Relaxed structures: Pnma PdSi(101) on P-31c Ti3O(0001)

4 cells of PdSi(101) on 5 of Ti3O(0001), with [11-1] along [1-100]; the film is strained by +3.2% and −2.8% in the plane and +0.2% along its normal. The learned potential PET-MAD placed the film on the substrate, for up to three pairs of terminations. DFT then relaxed up to 6 Å on each side of the interface, with the rest of the substrate held and the rest of the film rigid, and the same atoms of each slab alone.

The interface (30 O, 48 Pd, 48 Si and 90 Ti atoms), relaxed in r2SCAN+rVV10:
216
Lattice="0 8.8802 0 -12.8174 -4.4401 0 0 0 38.4" pbc="T T F"
O -10.26 -2.96 6.549
O -7.697 1.48 6.549
O -2.57 1.48 6.549
O -5.133 5.92 6.549
O -0.006 5.92 6.549
O -10.258 -0.001 6.551
O -5.132 -0.001 6.551
O -0.005 -0.001 6.551
O -7.695 4.439 6.551
O -2.568 4.439 6.551
Ti -11.929 -3.024 7.497
Ti -9.476 -1.478 7.495
Ti -4.348 -1.478 7.495
Ti -11.932 0.066 7.497
Ti -6.805 0.066 7.497
Ti -1.678 0.066 7.497
Ti -9.366 1.416 7.497
Ti -4.239 1.416 7.497
Ti -12.039 2.962 7.495
Ti -6.912 2.962 7.495
Ti -1.785 2.962 7.495
Ti -9.368 4.506 7.497
Ti -4.242 4.506 7.497
Ti -6.802 5.856 7.497
Ti -1.675 5.856 7.497
Ti -11.121 -1.464 9.759
Ti -5.994 -1.464 9.759
Ti -8.556 -0.024 9.758
Ti -3.429 -0.024 9.758
Ti -11.085 1.481 9.761
Ti -5.958 1.481 9.761
Ti -0.831 1.481 9.761
Ti -8.558 2.976 9.759
Ti -3.43 2.976 9.759
Ti -11.119 4.416 9.758
Ti -5.992 4.416 9.758
Ti -0.865 4.416 9.758
Ti -8.521 5.921 9.761
Ti -3.395 5.921 9.761
Ti -0.867 7.416 9.759
O -7.69 -1.481 10.997
O -10.255 -0.001 10.99
O -5.128 -0.001 10.99
O -0.002 -0.001 10.99
O -10.254 2.959 10.997
O -5.127 2.959 10.997
O 0 2.959 10.997
O -7.692 4.439 10.99
O -2.565 4.439 10.99
O -2.563 7.399 10.997
Ti -11.991 -2.958 12.25
Ti -9.383 -1.457 12.25
Ti -4.256 -1.457 12.25
Ti -11.951 -0.025 12.25
Ti -6.824 -0.025 12.25
Ti -1.697 -0.025 12.25
Ti -9.427 1.482 12.25
Ti -4.3 1.482 12.25
Ti -11.947 2.983 12.25
Ti -6.82 2.983 12.25
Ti -1.693 2.983 12.25
Ti -9.387 4.415 12.25
Ti -4.261 4.415 12.25
Ti -6.864 5.922 12.25
Ti -1.737 5.923 12.25
Ti -8.527 2.955 14.447
Ti -5.997 4.466 14.448
Ti -8.586 5.882 14.447
Ti -11.088 -1.494 14.469
Ti -5.954 -1.47 14.454
Ti -8.561 0.016 14.462
Ti -3.434 0.047 14.457
Ti -0.871 1.449 14.479
Ti -11.139 1.45 14.479
Ti -6 1.468 14.451
Ti -3.376 2.961 14.469
Ti -11.144 4.447 14.482
Ti -0.865 4.46 14.486
Ti -3.42 5.893 14.463
Ti -0.839 7.385 14.493
O -10.259 -2.978 15.725
O -10.256 -0.019 15.719
O -5.119 0.036 15.694
O -7.691 1.483 15.69
O -2.55 1.488 15.737
O -7.729 4.435 15.688
O -2.555 4.427 15.738
O -5.119 5.911 15.677
O -0.033 -0.01 15.757
O -0.001 5.896 15.759
Ti -4.305 -1.467 16.893
Ti -9.386 1.456 16.932
Ti -6.882 2.986 16.92
Ti -6.838 5.894 16.879
Ti -11.94 -3.002 16.999
Ti -9.369 -1.498 16.955
Ti -11.925 -0.025 17.012
Ti -1.752 -0.003 17.01
Ti -6.781 0.08 16.967
Ti -4.254 1.517 16.965
Ti -1.739 2.96 17.039
Ti -9.432 4.428 16.993
Ti -4.268 4.437 16.954
Ti -1.669 5.827 17.042
Ti -12.06 2.947 17.05
Ti -6.086 -1.574 19.077
Ti -8.502 0.045 19.129
Ti -8.451 2.884 19.127
Ti -5.996 4.512 19.089
Ti -3.54 6.007 19.071
Ti -10.933 -1.593 19.192
Ti -3.688 0.012 19.158
Ti -11.03 1.442 19.161
Ti -0.86 1.406 19.176
Ti -5.992 1.606 19.17
Ti -8.537 5.808 19.155
Ti -3.388 3 19.326
Ti -11.191 4.383 19.292
Ti -0.71 4.376 19.349
Ti -1.128 7.415 19.321
Si -7.705 1.307 21.32
Pd -12.34 1.894 21.331
Pd -9.632 3.154 21.324
Pd -2.541 5.187 21.299
Si -6.669 6.024 21.317
Si -3.545 7.429 21.34
Si -10.025 -3.336 21.39
Pd -12.291 -2.36 21.394
Pd -8.646 -1.329 21.36
Pd -5.92 -0.411 21.362
Pd -2.313 0.763 21.357
Si -4.572 1.559 21.438
Pd -5.904 3.57 21.428
Si -10.966 -0.244 21.485
Si -0.128 8.611 21.48
Si -1.664 3.043 21.824
Si -4.053 4.114 22.863
Si -10.622 1.811 23.005
Si -7.684 3.04 22.984
Si -0.872 5.264 22.997
Si -11.854 -3.519 23.532
Si -8.63 -2.486 23.509
Si -5.469 -1.415 23.496
Si -2.218 -0.317 23.545
Pd -6.39 5.206 23.694
Pd -6.419 0.895 23.813
Pd -3.228 1.948 23.763
Pd -12.76 3.087 23.822
Pd -9.671 4.236 23.837
Pd -3.254 6.387 23.765
Pd -9.658 -0.261 23.856
Pd -0.003 3.127 23.923
Pd -7.331 -1.423 25.329
Pd -4.155 -0.294 25.338
Pd -4.136 4.168 25.339
Pd -10.542 -2.5 25.389
Pd -0.939 0.82 25.371
Pd -10.514 1.961 25.401
Pd -7.348 3.071 25.374
Pd -0.955 5.311 25.396
Si -11.481 -0.253 25.623
Si -8.251 0.825 25.563
Si -5.081 1.947 25.571
Si -1.899 3.054 25.567
Si -12.793 3.064 26.203
Si -9.589 4.174 26.203
Si -6.384 5.284 26.203
Si -3.18 6.394 26.203
Si -11.99 -3.455 27.091
Si -8.786 -2.345 27.091
Si -5.581 -1.235 27.091
Si -2.377 -0.125 27.091
Si -10.096 0.967 27.66
Si -6.891 2.077 27.66
Si -3.687 3.187 27.66
Si -0.483 4.297 27.66
Pd -11.041 -1.248 27.912
Pd -7.837 -0.138 27.912
Pd -4.633 0.972 27.912
Pd -1.428 2.082 27.912
Pd -11.034 3.217 27.916
Pd -7.83 4.327 27.916
Pd -4.625 5.437 27.916
Pd -1.421 6.547 27.916
Pd -12.001 0.991 29.432
Pd -8.797 2.101 29.432
Pd -5.593 3.211 29.432
Pd -2.388 4.321 29.432
Pd -11.956 -3.447 29.464
Pd -8.752 -2.337 29.464
Pd -5.547 -1.226 29.464
Pd -2.343 -0.116 29.464
Si -9.746 4.375 29.787
Si -6.541 5.485 29.787
Si -3.337 6.595 29.787
Si -0.133 7.705 29.787
Si -11.082 -1.151 30.364
Si -7.878 -0.04 30.364
Si -4.673 1.069 30.364
Si -1.469 2.179 30.364
Si -10.294 1.166 31.329
Si -7.09 2.276 31.329
Si -3.885 3.386 31.329
Si -0.681 4.496 31.329
Si -11.534 4.518 31.841
Si -8.329 5.628 31.841
Si -5.125 6.738 31.841
Si -1.921 7.848 31.841
Pd -12.53 -2.15 31.91
Pd -9.326 -1.04 31.91
Pd -6.121 0.07 31.91
Pd -2.917 1.18 31.91
Pd -12.541 2.296 31.905
Pd -9.336 3.406 31.905
Pd -6.132 4.516 31.905
Pd -2.928 5.626 31.905

The strained slab of Pnma PdSi(101) alone (48 Pd and 48 Si atoms), relaxed in r2SCAN+rVV10:
96
Lattice="0 8.8802 0 -12.8174 -4.4401 0 0 0 24" pbc="T T F"
Pd -12.263 -2.743 6.711
Pd -9.065 -1.631 6.712
Pd -5.854 -0.523 6.711
Pd -2.655 0.589 6.712
Pd -12.298 1.716 6.734
Pd -9.089 2.825 6.736
Pd -5.889 3.937 6.734
Pd -2.68 5.045 6.736
Si -10.071 5.043 6.785
Si -6.87 6.154 6.784
Si -3.662 7.263 6.785
Si -0.461 8.374 6.784
Si -11.323 -0.487 7.256
Si -8.117 0.62 7.263
Si -4.914 1.733 7.256
Si -1.708 2.84 7.263
Si -10.537 1.82 8.266
Si -7.331 2.932 8.269
Si -4.128 4.04 8.266
Si -0.922 5.152 8.269
Si -11.881 -3.688 8.853
Si -8.674 -2.578 8.853
Si -5.473 -1.468 8.853
Si -2.265 -0.358 8.853
Pd -9.627 -0.327 9.198
Pd -6.409 0.789 9.197
Pd -3.218 1.893 9.198
Pd 0 3.009 9.197
Pd -9.677 4.128 9.178
Pd -6.47 5.236 9.18
Pd -3.269 6.348 9.178
Pd -0.061 7.456 9.18
Pd -10.583 -2.546 10.741
Pd -7.377 -1.433 10.739
Pd -4.174 -0.326 10.741
Pd -0.969 0.787 10.739
Pd -10.574 1.922 10.735
Pd -7.378 3.03 10.735
Pd -4.165 4.142 10.735
Pd -0.969 5.25 10.735
Si -11.522 -0.298 10.966
Si -8.318 0.808 10.961
Si -5.114 1.922 10.966
Si -1.909 3.028 10.961
Si -9.626 4.13 11.563
Si -6.422 5.24 11.563
Si -3.218 6.35 11.563
Si -0.013 7.46 11.563
Si -12.028 -3.498 12.451
Si -8.824 -2.388 12.451
Si -5.619 -1.278 12.451
Si -2.415 -0.168 12.451
Si -10.134 0.924 13.02
Si -6.929 2.034 13.02
Si -3.725 3.144 13.02
Si -0.521 4.254 13.02
Pd -11.079 -1.291 13.272
Pd -7.875 -0.181 13.272
Pd -4.67 0.928 13.272
Pd -1.466 2.038 13.272
Pd -11.072 3.173 13.276
Pd -7.868 4.283 13.276
Pd -4.663 5.393 13.276
Pd -1.459 6.503 13.276
Pd -11.994 -3.49 14.824
Pd -8.79 -2.38 14.824
Pd -5.585 -1.27 14.824
Pd -2.381 -0.16 14.824
Pd -12.039 0.947 14.792
Pd -8.835 2.057 14.792
Pd -5.63 3.167 14.792
Pd -2.426 4.277 14.792
Si -9.784 4.331 15.146
Si -6.579 5.441 15.146
Si -3.375 6.551 15.146
Si -0.171 7.661 15.146
Si -11.12 -1.194 15.723
Si -7.916 -0.084 15.723
Si -4.711 1.026 15.723
Si -1.507 2.136 15.723
Si -10.332 1.122 16.689
Si -7.128 2.232 16.689
Si -3.923 3.342 16.689
Si -0.719 4.452 16.689
Si -11.572 4.475 17.201
Si -8.367 5.585 17.201
Si -5.163 6.695 17.201
Si -1.958 7.805 17.201
Pd -12.568 -2.193 17.27
Pd -9.364 -1.083 17.27
Pd -6.159 0.027 17.27
Pd -2.955 1.137 17.27
Pd -12.579 2.253 17.265
Pd -9.374 3.363 17.265
Pd -6.17 4.473 17.265
Pd -2.966 5.583 17.265
